Relaxed structures from a DFT study of C at the coherent interface of Cu(111) with two sheets of h-BN

They can include metastable forms and reference structures, such as a clean host or a free molecule. Learned potentials proposed many of the starting structures, and made any amorphous part.

A slab (B24CCu84N24), relaxed in r2SCAN+rVV10 with the first 36 atoms held:
133
Lattice="7.5523 4.3603 0 -7.5523 4.3603 0 0 0 31.69" pbc="T T F"
B -1.234 2.165 9.799
B 1.283 2.165 9.799
N -2.493 2.891 9.792
N 0.024 2.891 9.792
N 2.542 2.891 9.792
B -5.011 4.345 9.799
B -2.493 4.345 9.799
B 0.024 4.345 9.799
B 2.542 4.345 9.799
B 5.059 4.345 9.799
N -6.269 5.071 9.792
N -3.752 5.072 9.792
N -1.234 5.072 9.792
N 1.283 5.072 9.792
N 3.801 5.072 9.792
N 6.318 5.072 9.792
B -3.752 6.525 9.799
B -1.234 6.525 9.799
B 1.283 6.525 9.799
B 3.801 6.525 9.799
N -2.493 7.251 9.792
N 0.024 7.252 9.792
N 2.542 7.252 9.792
B 0.024 8.705 9.799
Cu -2.493 2.891 12.914
Cu 0.024 2.891 12.914
Cu 2.542 2.891 12.914
Cu -6.269 5.071 12.914
Cu -3.752 5.072 12.914
Cu -1.234 5.072 12.914
Cu 1.283 5.072 12.914
Cu 3.801 5.072 12.914
Cu 6.318 5.072 12.914
Cu -2.493 7.251 12.914
Cu 0.024 7.252 12.914
Cu 2.542 7.252 12.914
B -1.233 0.72 6.495
N -3.75 2.173 6.492
N -1.233 2.173 6.492
N 1.285 2.173 6.492
B -5.009 2.9 6.495
B -2.492 2.9 6.494
B 0.026 2.9 6.495
B 2.543 2.9 6.495
N -7.527 4.354 6.492
N -5.009 4.354 6.492
N -2.492 4.354 6.492
N 0.026 4.354 6.492
N 2.543 4.354 6.492
N 5.061 4.354 6.492
B -6.268 5.08 6.495
B -3.75 5.08 6.494
B -1.233 5.08 6.495
B 1.285 5.08 6.495
B 3.802 5.08 6.495
N -3.75 6.534 6.492
N -1.233 6.534 6.492
N 1.284 6.534 6.492
B -2.492 7.26 6.495
B 0.026 7.26 6.495
Cu -3.75 2.165 14.947
Cu -1.235 2.164 14.948
Cu -7.527 4.346 14.947
Cu -5.01 4.347 14.947
Cu -2.492 4.346 14.949
Cu 0.026 4.347 14.947
Cu 2.543 4.346 14.947
Cu -3.753 6.526 14.948
Cu -1.232 6.525 14.947
Cu 1.281 2.166 14.952
Cu 5.06 4.343 14.952
Cu 1.287 6.527 14.951
Cu -2.488 1.44 17
Cu 0.027 1.44 17.001
Cu -6.263 3.626 17
Cu -3.747 3.621 16.995
Cu -1.227 3.622 16.995
Cu 1.289 3.625 17
Cu 3.804 3.62 17.001
Cu -5.006 5.802 17
Cu -2.487 5.804 16.995
Cu 0.033 5.803 17
Cu 2.551 5.801 17
Cu -1.226 7.981 17.001
Cu -2.485 2.895 19.048
Cu -3.745 5.078 19.048
Cu -1.224 5.078 19.048
Cu -1.227 0.713 19.061
Cu -5.002 2.897 19.056
Cu 0.033 2.896 19.055
Cu 2.546 2.898 19.061
Cu -6.263 5.08 19.061
Cu 1.294 5.08 19.06
Cu 3.81 5.074 19.061
Cu -2.485 7.257 19.055
Cu 0.037 7.258 19.06
Cu -3.745 2.167 21.113
Cu -1.228 2.167 21.112
Cu 1.287 2.172 21.124
Cu -2.486 4.35 21.084
Cu 2.549 4.349 21.116
Cu 5.067 4.345 21.124
Cu -7.521 4.35 21.116
Cu -5.006 4.35 21.113
Cu 0.033 4.352 21.113
Cu -3.747 6.53 21.112
Cu -1.224 6.53 21.113
Cu 1.292 6.531 21.124
Cu 0.021 1.442 23.169
Cu 2.527 1.459 23.179
Cu -6.252 3.636 23.17
Cu -3.756 3.616 23.16
Cu -1.208 3.611 23.161
Cu 1.287 3.637 23.169
Cu 3.802 3.614 23.169
Cu -2.486 5.825 23.161
Cu 0.058 5.818 23.181
Cu 2.565 5.805 23.17
Cu 5.069 5.776 23.179
Cu -1.217 7.973 23.169
C -2.482 4.352 24.487
Cu 1.249 0.739 25.23
Cu -5.01 2.892 25.235
Cu 0.048 2.891 25.234
Cu 2.511 2.93 25.23
Cu 3.807 5.029 25.23
Cu 6.336 5.027 25.23
Cu 1.34 5.101 25.229
Cu -2.482 7.273 25.234
Cu 0.078 7.287 25.229
Cu -2.48 2.712 25.381
Cu -3.901 5.173 25.381
Cu -1.064 5.171 25.382

A slab (B24CCu84N24), relaxed in r2SCAN+rVV10 with the first 36 atoms held:
133
Lattice="7.5523 4.3603 0 -7.5523 4.3603 0 0 0 31.69" pbc="T T F"
B -1.234 2.165 9.799
B 1.283 2.165 9.799
N -2.493 2.891 9.792
N 0.024 2.891 9.792
N 2.542 2.891 9.792
B -5.011 4.345 9.799
B -2.493 4.345 9.799
B 0.024 4.345 9.799
B 2.542 4.345 9.799
B 5.059 4.345 9.799
N -6.269 5.071 9.792
N -3.752 5.072 9.792
N -1.234 5.072 9.792
N 1.283 5.072 9.792
N 3.801 5.072 9.792
N 6.318 5.072 9.792
B -3.752 6.525 9.799
B -1.234 6.525 9.799
B 1.283 6.525 9.799
B 3.801 6.525 9.799
N -2.493 7.251 9.792
N 0.024 7.252 9.792
N 2.542 7.252 9.792
B 0.024 8.705 9.799
Cu -2.493 2.891 12.914
Cu 0.024 2.891 12.914
Cu 2.542 2.891 12.914
Cu -6.269 5.071 12.914
Cu -3.752 5.072 12.914
Cu -1.234 5.072 12.914
Cu 1.283 5.072 12.914
Cu 3.801 5.072 12.914
Cu 6.318 5.072 12.914
Cu -2.493 7.251 12.914
Cu 0.024 7.252 12.914
Cu 2.542 7.252 12.914
B -1.235 0.714 6.499
N -3.753 2.167 6.497
N -1.235 2.167 6.497
N 1.282 2.167 6.497
B -5.011 2.894 6.499
B -2.494 2.894 6.499
B 0.024 2.894 6.499
B 2.541 2.894 6.499
N -7.529 4.347 6.497
N -5.011 4.347 6.497
N -2.494 4.347 6.497
N 0.024 4.347 6.497
N 2.541 4.347 6.497
N 5.059 4.347 6.497
B -6.27 5.074 6.499
B -3.752 5.074 6.499
B -1.235 5.074 6.499
B 1.282 5.074 6.499
B 3.8 5.074 6.499
N -3.752 6.527 6.497
N -1.235 6.527 6.497
N 1.282 6.527 6.497
B -2.494 7.254 6.499
B 0.024 7.254 6.499
Cu -1.235 2.166 14.949
Cu 1.284 2.166 14.949
Cu -7.527 4.345 14.946
Cu -5.008 4.345 14.949
Cu -2.492 4.345 14.949
Cu 0.025 4.344 14.946
Cu 2.542 4.346 14.949
Cu 5.059 4.345 14.949
Cu -3.75 6.526 14.946
Cu -1.234 6.524 14.949
Cu 1.284 6.524 14.949
Cu 3.8 6.526 14.946
Cu -2.489 1.442 16.997
Cu 0.03 1.441 16.996
Cu -6.264 3.622 16.995
Cu -3.744 3.619 17.001
Cu -1.226 3.623 17.002
Cu 1.288 3.624 17.001
Cu 3.805 3.62 17.001
Cu -5.003 5.802 16.996
Cu -2.489 5.801 17.001
Cu 0.03 5.8 16.997
Cu 2.55 5.803 17.002
Cu -1.228 7.982 16.996
Cu -1.228 0.715 19.051
Cu -5.005 2.895 19.056
Cu -2.484 2.894 19.058
Cu 0.031 2.894 19.056
Cu 2.546 2.893 19.058
Cu -6.263 5.075 19.052
Cu -3.749 5.074 19.058
Cu -1.229 5.079 19.058
Cu 1.29 5.078 19.058
Cu 3.81 5.072 19.058
Cu -2.486 7.256 19.056
Cu 0.031 7.255 19.051
Cu -3.746 2.167 21.109
Cu -1.226 2.163 21.116
Cu 1.285 2.162 21.118
Cu -7.524 4.347 21.105
Cu -5.012 4.347 21.118
Cu -2.489 4.348 21.113
Cu 0.03 4.348 21.109
Cu 2.547 4.346 21.113
Cu 5.069 4.347 21.117
Cu -3.748 6.527 21.11
Cu -1.227 6.532 21.117
Cu 1.286 6.533 21.116
Cu -2.487 1.443 23.165
Cu 0.032 1.429 23.18
Cu -6.273 3.628 23.18
Cu -3.754 3.627 23.158
Cu -1.225 3.612 23.157
Cu 1.29 3.611 23.158
Cu 3.819 3.628 23.157
Cu -4.998 5.805 23.163
Cu -2.475 5.809 23.157
Cu 0.032 5.8 23.165
Cu 2.541 5.809 23.156
Cu -1.215 7.989 23.182
Cu -5.005 2.898 25.211
Cu -2.515 2.913 25.187
Cu 0.034 2.892 25.211
Cu 2.585 2.919 25.189
Cu -1.226 5.038 25.187
Cu 1.291 5.041 25.187
Cu -3.706 5.094 25.189
Cu 3.776 5.095 25.187
Cu -2.482 7.257 25.21
Cu -1.316 0.764 25.282
Cu -6.16 5.134 25.273
Cu 0.03 7.155 25.282
C -7.505 4.359 26.227

A slab (B24CCu84N24), relaxed in r2SCAN+rVV10 with the first 36 atoms held:
133
Lattice="7.5523 4.3603 0 -7.5523 4.3603 0 0 0 31.69" pbc="T T F"
B -1.234 2.165 9.799
B 1.283 2.165 9.799
N -2.493 2.891 9.792
N 0.024 2.891 9.792
N 2.542 2.891 9.792
B -5.011 4.345 9.799
B -2.493 4.345 9.799
B 0.024 4.345 9.799
B 2.542 4.345 9.799
B 5.059 4.345 9.799
N -6.269 5.071 9.792
N -3.752 5.072 9.792
N -1.234 5.072 9.792
N 1.283 5.072 9.792
N 3.801 5.072 9.792
N 6.318 5.072 9.792
B -3.752 6.525 9.799
B -1.234 6.525 9.799
B 1.283 6.525 9.799
B 3.801 6.525 9.799
N -2.493 7.251 9.792
N 0.024 7.252 9.792
N 2.542 7.252 9.792
B 0.024 8.705 9.799
Cu -2.493 2.891 12.914
Cu 0.024 2.891 12.914
Cu 2.542 2.891 12.914
Cu -6.269 5.071 12.914
Cu -3.752 5.072 12.914
Cu -1.234 5.072 12.914
Cu 1.283 5.072 12.914
Cu 3.801 5.072 12.914
Cu 6.318 5.072 12.914
Cu -2.493 7.251 12.914
Cu 0.024 7.252 12.914
Cu 2.542 7.252 12.914
B -1.234 0.714 6.499
N -3.752 2.167 6.497
N -1.234 2.167 6.497
N 1.283 2.167 6.497
B -5.01 2.894 6.499
B -2.493 2.894 6.499
B 0.025 2.894 6.499
B 2.542 2.894 6.499
N -7.528 4.347 6.497
N -5.01 4.347 6.497
N -2.493 4.347 6.497
N 0.025 4.347 6.497
N 2.542 4.347 6.497
N 5.06 4.347 6.497
B -6.269 5.074 6.499
B -3.752 5.074 6.499
B -1.234 5.074 6.499
B 1.283 5.074 6.499
B 3.801 5.074 6.499
N -3.752 6.528 6.497
N -1.234 6.528 6.497
N 1.283 6.528 6.497
B -2.493 7.254 6.499
B 0.025 7.254 6.499
Cu -3.751 2.165 14.948
Cu -1.233 2.165 14.948
Cu 1.283 2.165 14.948
Cu -7.527 4.346 14.948
Cu -5.01 4.345 14.948
Cu -2.494 4.346 14.948
Cu 0.025 4.345 14.947
Cu 2.543 4.345 14.948
Cu 5.06 4.346 14.948
Cu -3.751 6.526 14.948
Cu -1.234 6.526 14.948
Cu 1.283 6.524 14.948
Cu -2.487 1.442 16.997
Cu 0.029 1.441 17
Cu -6.264 3.621 16.997
Cu -3.747 3.621 17
Cu -1.229 3.621 16.997
Cu 1.289 3.622 16.996
Cu 3.807 3.622 16.998
Cu -5.005 5.802 16.997
Cu -2.487 5.801 17.001
Cu 0.029 5.801 17
Cu 2.547 5.802 17.001
Cu -1.228 7.982 16.997
Cu -1.228 0.715 19.054
Cu -5.005 2.895 19.056
Cu -2.485 2.894 19.056
Cu 0.03 2.895 19.054
Cu 2.547 2.895 19.055
Cu -6.263 5.075 19.054
Cu -3.748 5.076 19.056
Cu -1.229 5.075 19.056
Cu 1.288 5.073 19.056
Cu 3.808 5.075 19.055
Cu -2.487 7.257 19.055
Cu 0.03 7.257 19.056
Cu -3.746 2.167 21.11
Cu -1.227 2.165 21.115
Cu 1.285 2.166 21.117
Cu -5.008 4.349 21.113
Cu -2.487 4.345 21.111
Cu 0.028 4.346 21.113
Cu 2.544 4.347 21.112
Cu 5.064 4.348 21.113
Cu -7.524 4.352 21.115
Cu -3.749 6.526 21.112
Cu -1.23 6.529 21.11
Cu 1.286 6.531 21.111
Cu -2.485 5.802 23.149
Cu 2.549 5.804 23.149
Cu -2.483 1.436 23.166
Cu 0.03 1.442 23.194
Cu -6.259 3.63 23.169
Cu -3.734 3.617 23.159
Cu -1.219 3.621 23.169
Cu 1.283 3.623 23.168
Cu 3.799 3.618 23.159
Cu -5.006 5.796 23.168
Cu 0.031 5.815 23.159
Cu -1.232 7.988 23.166
Cu -4.957 2.874 25.186
Cu -2.468 2.887 25.212
Cu 2.54 2.891 25.21
Cu -3.697 5.049 25.186
Cu -1.223 5.127 25.186
Cu 1.291 5.131 25.186
Cu 3.761 5.051 25.186
Cu -2.531 7.228 25.186
Cu 0.033 7.276 25.212
Cu 0.04 3.035 25.29
Cu -6.138 5.014 25.29
Cu 6.196 5.002 25.283
C 0.02 1.436 26.166

A slab (B24CCu84N24), relaxed in r2SCAN+rVV10 with the first 36 atoms held:
133
Lattice="7.5523 4.3603 0 -7.5523 4.3603 0 0 0 31.69" pbc="T T F"
B -1.234 2.165 9.799
B 1.283 2.165 9.799
N -2.493 2.891 9.792
N 0.024 2.891 9.792
N 2.542 2.891 9.792
B -5.011 4.345 9.799
B -2.493 4.345 9.799
B 0.024 4.345 9.799
B 2.542 4.345 9.799
B 5.059 4.345 9.799
N -6.269 5.071 9.792
N -3.752 5.072 9.792
N -1.234 5.072 9.792
N 1.283 5.072 9.792
N 3.801 5.072 9.792
N 6.318 5.072 9.792
B -3.752 6.525 9.799
B -1.234 6.525 9.799
B 1.283 6.525 9.799
B 3.801 6.525 9.799
N -2.493 7.251 9.792
N 0.024 7.252 9.792
N 2.542 7.252 9.792
B 0.024 8.705 9.799
Cu -2.493 2.891 12.914
Cu 0.024 2.891 12.914
Cu 2.542 2.891 12.914
Cu -6.269 5.071 12.914
Cu -3.752 5.072 12.914
Cu -1.234 5.072 12.914
Cu 1.283 5.072 12.914
Cu 3.801 5.072 12.914
Cu 6.318 5.072 12.914
Cu -2.493 7.251 12.914
Cu 0.024 7.252 12.914
Cu 2.542 7.252 12.914
C 0.035 0.348 5.349
B -6.239 5.048 6.317
B 6.309 5.048 6.317
N -4.974 4.311 6.425
N 5.044 4.311 6.425
N -1.23 2.163 6.526
N 1.3 2.163 6.526
B -4.982 2.876 6.497
B -2.479 2.874 6.51
B 2.549 2.874 6.51
N -2.479 4.328 6.537
N 2.55 4.328 6.537
B -3.74 5.048 6.484
B 3.81 5.048 6.484
N -3.744 6.503 6.494
N 3.815 6.503 6.494
B -2.499 7.237 6.497
B 0.035 2.877 6.553
N 0.035 4.33 6.598
B -1.228 5.046 6.571
B 1.299 5.046 6.571
N -1.227 6.504 6.574
N 1.298 6.504 6.574
B 0.035 7.179 6.653
N 0.035 8.68 6.823
Cu -1.234 2.165 14.947
Cu 1.283 2.165 14.946
Cu -5.011 4.345 14.947
Cu -2.493 4.345 14.946
Cu 0.024 4.345 14.947
Cu 2.542 4.345 14.946
Cu 5.059 4.345 14.946
Cu -3.752 6.525 14.947
Cu -1.234 6.525 14.947
Cu 1.283 6.525 14.947
Cu 3.8 6.525 14.947
Cu 0.024 8.705 14.946
Cu -2.488 1.441 16.997
Cu 0.03 1.441 16.997
Cu -6.264 3.621 16.997
Cu -3.746 3.621 16.997
Cu -1.229 3.621 16.997
Cu 1.288 3.621 16.997
Cu 3.806 3.621 16.997
Cu -5.005 5.802 16.997
Cu -2.488 5.802 16.997
Cu 0.03 5.802 16.997
Cu 2.547 5.802 16.997
Cu -1.229 7.982 16.997
Cu -1.231 0.714 19.054
Cu -5.007 2.894 19.054
Cu -2.49 2.894 19.054
Cu 0.028 2.894 19.054
Cu 2.545 2.894 19.054
Cu -6.266 5.074 19.054
Cu -3.748 5.074 19.054
Cu -1.231 5.074 19.054
Cu 1.287 5.074 19.054
Cu 3.804 5.074 19.054
Cu -2.49 7.254 19.054
Cu 0.028 7.254 19.054
Cu -3.748 2.167 21.111
Cu -1.231 2.167 21.111
Cu 1.287 2.167 21.111
Cu -7.524 4.347 21.111
Cu -5.007 4.347 21.111
Cu -2.49 4.347 21.111
Cu 0.028 4.347 21.111
Cu 2.545 4.347 21.111
Cu 5.063 4.347 21.111
Cu -3.748 6.527 21.111
Cu -1.231 6.527 21.111
Cu 1.287 6.527 21.111
Cu -2.484 1.443 23.162
Cu 0.033 1.443 23.162
Cu -6.26 3.624 23.162
Cu -3.743 3.624 23.162
Cu -1.226 3.624 23.162
Cu 1.292 3.624 23.162
Cu 3.809 3.624 23.162
Cu -5.002 5.804 23.162
Cu -2.484 5.804 23.162
Cu 0.033 5.804 23.162
Cu 2.551 5.804 23.162
Cu -1.226 7.984 23.162
Cu -1.226 0.716 25.2
Cu -5.002 2.896 25.2
Cu -2.485 2.897 25.2
Cu 0.033 2.896 25.2
Cu 2.55 2.896 25.2
Cu -6.261 5.077 25.2
Cu -3.744 5.077 25.2
Cu -1.226 5.077 25.2
Cu 1.291 5.077 25.2
Cu 3.809 5.077 25.2
Cu -2.485 7.257 25.2
Cu 0.033 7.257 25.2

A slab (B24CCu84N24), relaxed in r2SCAN+rVV10 with the first 36 atoms held:
133
Lattice="7.5523 4.3603 0 -7.5523 4.3603 0 0 0 31.69" pbc="T T F"
B -1.234 2.165 9.799
B 1.283 2.165 9.799
N -2.493 2.891 9.792
N 0.024 2.891 9.792
N 2.542 2.891 9.792
B -5.011 4.345 9.799
B -2.493 4.345 9.799
B 0.024 4.345 9.799
B 2.542 4.345 9.799
B 5.059 4.345 9.799
N -6.269 5.071 9.792
N -3.752 5.072 9.792
N -1.234 5.072 9.792
N 1.283 5.072 9.792
N 3.801 5.072 9.792
N 6.318 5.072 9.792
B -3.752 6.525 9.799
B -1.234 6.525 9.799
B 1.283 6.525 9.799
B 3.801 6.525 9.799
N -2.493 7.251 9.792
N 0.024 7.252 9.792
N 2.542 7.252 9.792
B 0.024 8.705 9.799
Cu -2.493 2.891 12.914
Cu 0.024 2.891 12.914
Cu 2.542 2.891 12.914
Cu -6.269 5.071 12.914
Cu -3.752 5.072 12.914
Cu -1.234 5.072 12.914
Cu 1.283 5.072 12.914
Cu 3.801 5.072 12.914
Cu 6.318 5.072 12.914
Cu -2.493 7.251 12.914
Cu 0.024 7.252 12.914
Cu 2.542 7.252 12.914
N -2.422 5.871 5.787
B -1.125 6.619 6.065
B 0.092 0.058 6.226
N -6.209 3.684 6.211
N 6.381 3.689 6.188
B -4.95 4.411 6.234
N 0.09 5.864 6.188
B 1.354 6.593 6.226
N -2.427 1.511 6.301
N 0.089 1.501 6.277
N 2.588 1.503 6.251
B -3.691 2.236 6.283
B -1.164 2.233 6.299
B 1.348 2.228 6.282
N -3.699 3.672 6.252
N -1.141 3.669 6.324
N 1.353 3.686 6.301
N 3.864 3.72 6.325
B 0.096 4.396 6.268
B 2.609 4.419 6.299
B 5.112 4.428 6.268
N 2.601 5.87 6.277
B 3.866 2.255 6.388
B -2.409 4.403 6.387
C -2.683 5.72 7.264
Cu -1.234 2.165 14.946
Cu 1.283 2.165 14.946
Cu -5.011 4.345 14.946
Cu -2.493 4.345 14.946
Cu 0.024 4.345 14.946
Cu 2.542 4.345 14.946
Cu 5.059 4.345 14.946
Cu -3.752 6.525 14.946
Cu -1.235 6.525 14.946
Cu 1.283 6.525 14.946
Cu 3.8 6.525 14.946
Cu 0.024 8.705 14.946
Cu -2.488 1.441 16.997
Cu 0.03 1.441 16.997
Cu -6.264 3.621 16.996
Cu -3.746 3.621 16.997
Cu -1.229 3.621 16.997
Cu 1.288 3.621 16.996
Cu 3.806 3.621 16.997
Cu -5.005 5.801 16.997
Cu -2.488 5.801 16.997
Cu 0.029 5.801 16.997
Cu 2.547 5.801 16.997
Cu -1.229 7.981 16.997
Cu -1.231 0.713 19.053
Cu -5.007 2.894 19.053
Cu -2.49 2.894 19.053
Cu 0.028 2.894 19.053
Cu 2.545 2.893 19.053
Cu -6.266 5.074 19.053
Cu -3.748 5.074 19.054
Cu -1.231 5.074 19.054
Cu 1.287 5.074 19.053
Cu 3.804 5.074 19.053
Cu -2.49 7.254 19.054
Cu 0.028 7.254 19.053
Cu -3.748 2.167 21.11
Cu -1.231 2.167 21.11
Cu 1.287 2.167 21.111
Cu -7.524 4.347 21.11
Cu -5.007 4.347 21.111
Cu -2.49 4.347 21.111
Cu 0.028 4.347 21.11
Cu 2.545 4.347 21.11
Cu 5.063 4.347 21.11
Cu -3.748 6.527 21.111
Cu -1.231 6.527 21.11
Cu 1.287 6.527 21.11
Cu -2.484 1.443 23.162
Cu 0.033 1.443 23.162
Cu -6.26 3.623 23.162
Cu -3.743 3.623 23.162
Cu -1.226 3.623 23.162
Cu 1.292 3.623 23.162
Cu 3.809 3.623 23.162
Cu -5.002 5.803 23.162
Cu -2.484 5.803 23.162
Cu 0.033 5.803 23.162
Cu 2.551 5.803 23.162
Cu -1.226 7.984 23.162
Cu -1.226 0.716 25.2
Cu -5.002 2.896 25.2
Cu -2.485 2.896 25.2
Cu 0.033 2.896 25.2
Cu 2.55 2.896 25.2
Cu -6.261 5.076 25.2
Cu -3.744 5.076 25.2
Cu -1.226 5.076 25.2
Cu 1.291 5.076 25.2
Cu 3.809 5.076 25.2
Cu -2.485 7.256 25.2
Cu 0.032 7.256 25.2

A slab (B24Cu84N24), relaxed in r2SCAN+rVV10 with the first 36 atoms held:
132
Lattice="7.5523 4.3603 0 -7.5523 4.3603 0 0 0 31.69" pbc="T T F"
B -1.234 2.165 9.799
B 1.283 2.165 9.799
N -2.493 2.891 9.792
N 0.024 2.891 9.792
N 2.542 2.891 9.792
B -5.011 4.345 9.799
B -2.493 4.345 9.799
B 0.024 4.345 9.799
B 2.542 4.345 9.799
B 5.059 4.345 9.799
N -6.269 5.071 9.792
N -3.752 5.072 9.792
N -1.234 5.072 9.792
N 1.283 5.072 9.792
N 3.801 5.072 9.792
N 6.318 5.072 9.792
B -3.752 6.525 9.799
B -1.234 6.525 9.799
B 1.283 6.525 9.799
B 3.801 6.525 9.799
N -2.493 7.251 9.792
N 0.024 7.252 9.792
N 2.542 7.252 9.792
B 0.024 8.705 9.799
Cu -2.493 2.891 12.914
Cu 0.024 2.891 12.914
Cu 2.542 2.891 12.914
Cu -6.269 5.071 12.914
Cu -3.752 5.072 12.914
Cu -1.234 5.072 12.914
Cu 1.283 5.072 12.914
Cu 3.801 5.072 12.914
Cu 6.318 5.072 12.914
Cu -2.493 7.251 12.914
Cu 0.024 7.252 12.914
Cu 2.542 7.252 12.914
N 0.023 1.438 6.47
B -1.236 2.165 6.471
B 1.281 2.165 6.471
N -3.754 3.618 6.47
N -1.236 3.618 6.47
N 1.281 3.618 6.47
N 3.799 3.618 6.47
B -5.012 4.345 6.471
B -2.495 4.345 6.471
B 0.022 4.345 6.471
B 2.54 4.345 6.471
B 5.057 4.345 6.471
N -5.012 5.799 6.47
N -2.495 5.799 6.469
N 0.023 5.799 6.47
N 2.54 5.799 6.47
N 5.057 5.798 6.47
B -3.754 6.525 6.471
B -1.236 6.525 6.471
B 1.281 6.525 6.471
B 3.799 6.525 6.471
N -1.236 7.979 6.469
N 1.281 7.979 6.47
B 0.023 8.705 6.471
Cu -1.234 2.165 14.948
Cu 1.283 2.165 14.948
Cu -5.011 4.345 14.948
Cu -2.493 4.345 14.948
Cu 0.024 4.345 14.948
Cu 2.542 4.345 14.948
Cu 5.059 4.345 14.948
Cu -3.752 6.525 14.948
Cu -1.234 6.525 14.948
Cu 1.283 6.525 14.948
Cu 3.8 6.525 14.948
Cu 0.024 8.705 14.948
Cu -2.488 1.441 16.999
Cu 0.03 1.441 16.999
Cu -6.264 3.621 16.999
Cu -3.746 3.621 16.999
Cu -1.229 3.621 16.999
Cu 1.288 3.621 16.999
Cu 3.806 3.621 16.999
Cu -5.005 5.801 16.999
Cu -2.488 5.801 16.999
Cu 0.03 5.801 16.999
Cu 2.547 5.801 16.999
Cu -1.229 7.982 16.999
Cu -1.231 0.713 19.056
Cu -5.007 2.894 19.056
Cu -2.489 2.894 19.056
Cu 0.028 2.894 19.056
Cu 2.546 2.894 19.056
Cu -6.265 5.074 19.056
Cu -3.748 5.074 19.056
Cu -1.231 5.074 19.056
Cu 1.287 5.074 19.056
Cu 3.804 5.074 19.056
Cu -2.489 7.254 19.056
Cu 0.028 7.254 19.056
Cu -3.748 2.167 21.113
Cu -1.231 2.167 21.113
Cu 1.287 2.167 21.113
Cu -7.524 4.347 21.113
Cu -5.007 4.347 21.113
Cu -2.489 4.347 21.113
Cu 0.028 4.347 21.113
Cu 2.546 4.347 21.113
Cu 5.063 4.347 21.113
Cu -3.748 6.527 21.113
Cu -1.231 6.527 21.113
Cu 1.287 6.527 21.113
Cu -2.484 1.443 23.164
Cu 0.033 1.443 23.164
Cu -6.26 3.623 23.164
Cu -3.743 3.623 23.164
Cu -1.225 3.623 23.164
Cu 1.292 3.623 23.164
Cu 3.809 3.623 23.164
Cu -5.002 5.803 23.164
Cu -2.484 5.804 23.164
Cu 0.033 5.804 23.164
Cu 2.551 5.804 23.164
Cu -1.225 7.984 23.164
Cu -1.226 0.716 25.203
Cu -5.002 2.896 25.203
Cu -2.485 2.896 25.203
Cu 0.033 2.896 25.203
Cu 2.55 2.896 25.203
Cu -6.261 5.076 25.203
Cu -3.744 5.076 25.203
Cu -1.226 5.076 25.203
Cu 1.291 5.076 25.203
Cu 3.809 5.076 25.203
Cu -2.485 7.257 25.203
Cu 0.033 7.257 25.203

A slab (B24CCu83N24), relaxed in r2SCAN+rVV10 with the first 36 atoms held:
132
Lattice="7.5523 4.3603 0 -7.5523 4.3603 0 0 0 31.69" pbc="T T F"
B -1.234 2.165 9.799
B 1.283 2.165 9.799
N -2.493 2.891 9.792
N 0.024 2.891 9.792
N 2.542 2.891 9.792
B -5.011 4.345 9.799
B -2.493 4.345 9.799
B 0.024 4.345 9.799
B 2.542 4.345 9.799
B 5.059 4.345 9.799
N -6.269 5.071 9.792
N -3.752 5.072 9.792
N -1.234 5.072 9.792
N 1.283 5.072 9.792
N 3.801 5.072 9.792
N 6.318 5.072 9.792
B -3.752 6.525 9.799
B -1.234 6.525 9.799
B 1.283 6.525 9.799
B 3.801 6.525 9.799
N -2.493 7.251 9.792
N 0.024 7.252 9.792
N 2.542 7.252 9.792
B 0.024 8.705 9.799
Cu -2.493 2.891 12.914
Cu 0.024 2.891 12.914
Cu 2.542 2.891 12.914
Cu -6.269 5.071 12.914
Cu -3.752 5.072 12.914
Cu -1.234 5.072 12.914
Cu 1.283 5.072 12.914
Cu 3.801 5.072 12.914
Cu 6.318 5.072 12.914
Cu -2.493 7.251 12.914
Cu 0.024 7.252 12.914
Cu 2.542 7.252 12.914
N -1.233 2.163 6.497
N 1.285 2.163 6.497
B -2.491 2.89 6.5
B 0.026 2.89 6.5
B 2.543 2.89 6.5
N -5.009 4.343 6.497
N -2.491 4.343 6.497
N 0.026 4.343 6.497
N 2.543 4.343 6.497
N 5.061 4.343 6.497
B -6.268 5.07 6.499
B -3.75 5.07 6.5
B -1.233 5.07 6.5
B 1.285 5.07 6.5
B 3.802 5.07 6.5
B 6.32 5.07 6.5
N -3.75 6.524 6.497
N -1.233 6.524 6.497
N 1.285 6.524 6.497
N 3.802 6.524 6.497
B -2.491 7.25 6.5
B 0.026 7.25 6.5
B 2.543 7.25 6.5
N 0.026 8.704 6.497
Cu -1.233 2.166 14.948
Cu 1.286 2.167 14.948
Cu -7.525 4.347 14.949
Cu -5.008 4.348 14.948
Cu -2.491 4.346 14.947
Cu 2.543 4.348 14.947
Cu 5.06 4.348 14.947
Cu -1.232 6.526 14.947
Cu 1.284 6.527 14.947
Cu -3.751 2.167 14.951
Cu 0.026 4.346 14.95
Cu -3.749 6.528 14.951
Cu -2.485 1.444 17
Cu 0.032 1.446 16.999
Cu -6.26 3.624 16.999
Cu -3.744 3.627 17.001
Cu -1.226 3.624 16.998
Cu 1.293 3.624 17.001
Cu 3.807 3.628 16.999
Cu -5.001 5.806 17.001
Cu -2.483 5.803 16.999
Cu 0.032 5.805 17
Cu 2.549 5.805 16.998
Cu -1.226 7.985 16.995
Cu -1.225 0.72 19.054
Cu -4.999 2.9 19.057
Cu -2.482 2.902 19.056
Cu 0.035 2.902 19.057
Cu 2.556 2.902 19.061
Cu -6.257 5.082 19.053
Cu -3.739 5.083 19.061
Cu -1.222 5.079 19.055
Cu 1.296 5.08 19.056
Cu 3.81 5.083 19.055
Cu -2.483 7.261 19.053
Cu 0.035 7.26 19.054
Cu -3.739 2.176 21.116
Cu -1.219 2.172 21.117
Cu 1.294 2.176 21.114
Cu -7.519 4.354 21.099
Cu -4.999 4.355 21.114
Cu -2.479 4.352 21.112
Cu 0.037 4.356 21.116
Cu 2.552 4.359 21.112
Cu 5.065 4.352 21.111
Cu -3.744 6.533 21.123
Cu -1.229 6.532 21.111
Cu 1.294 6.541 21.117
Cu -2.493 1.448 23.169
Cu 0.056 1.45 23.178
Cu -6.247 3.646 23.178
Cu -3.738 3.637 23.159
Cu -1.22 3.613 23.16
Cu 1.302 3.627 23.159
Cu 3.813 3.634 23.169
Cu -4.992 5.813 23.195
Cu -2.477 5.808 23.169
Cu 0.029 5.8 23.169
Cu 2.541 5.82 23.16
Cu -1.229 7.986 23.158
C -7.146 4.57 24.659
Cu -5.031 2.922 25.19
Cu -2.524 2.895 25.21
Cu 0.037 2.866 25.19
Cu 2.569 2.925 25.186
Cu -1.23 5.035 25.222
Cu -3.713 5.086 25.186
Cu 1.267 5.05 25.21
Cu 3.767 5.1 25.222
Cu -2.514 7.244 25.223
Cu 6.237 5.088 25.269
Cu -0.006 7.18 25.27
